Relaxed crystal structures

Co4Al13 (C2/m), relaxed in r2SCAN:
{"group": "C2/m", "cell": {"a": 15.029, "b": 8.127, "c": 12.293, "beta": 107.75}, "sites": [["Co", "4i", 0.0997, 0, 0.5179], ["Co", "4i", 0.102, 0, 0.8752], ["Co", "4i", 0.4092, 0, 0.5158], ["Co", "4i", 0.4169, 0, 0.1152], ["Co", "8j", 0.1775, 0.2771, 0.2212], ["Al", "2a", 0, 0, 0], ["Al", "4h", 0, 0.2502, 0.5], ["Al", "4i", 0.0252, 0, 0.6699], ["Al", "4i", 0.1683, 0, 0.2135], ["Al", "4i", 0.2094, 0, 0.7335], ["Al", "4i", 0.2558, 0, 0.524], ["Al", "4i", 0.2621, 0, 0.9775], ["Al", "4i", 0.4043, 0, 0.7106], ["Al", "4i", 0.4224, 0, 0.9181], ["Al", "4i", 0.4354, 0, 0.3267], ["Al", "8j", 0.0076, 0.2321, 0.1716], ["Al", "8j", 0.1299, 0.2134, 0.3901], ["Al", "8j", 0.1375, 0.2182, 0.0218], ["Al", "8j", 0.178, 0.2793, 0.832], ["Al", "8j", 0.1847, 0.2792, 0.6129]]}

Al32F (P-43m), no spin, relaxed in r2SCAN:
{"group": "P-43m", "cell": {"a": 8.056}, "sites": [["F", "1a", 0, 0, 0], ["Al", "4e", 0.1436, 0.1436, 0.1436], ["Al", "4e", 0.6255, 0.6255, 0.6255], ["Al", "12i", 0.1242, 0.1242, 0.6256], ["Al", "12i", 0.3795, 0.3795, 0.1262]]}

Al32O (P-43m), no spin, relaxed in r2SCAN:
{"group": "P-43m", "cell": {"a": 8.036}, "sites": [["O", "1a", 0, 0, 0], ["Al", "4e", 0.1342, 0.1342, 0.1342], ["Al", "4e", 0.6248, 0.6248, 0.6248], ["Al", "12i", 0.1252, 0.1252, 0.6237], ["Al", "12i", 0.3768, 0.3768, 0.1251]]}
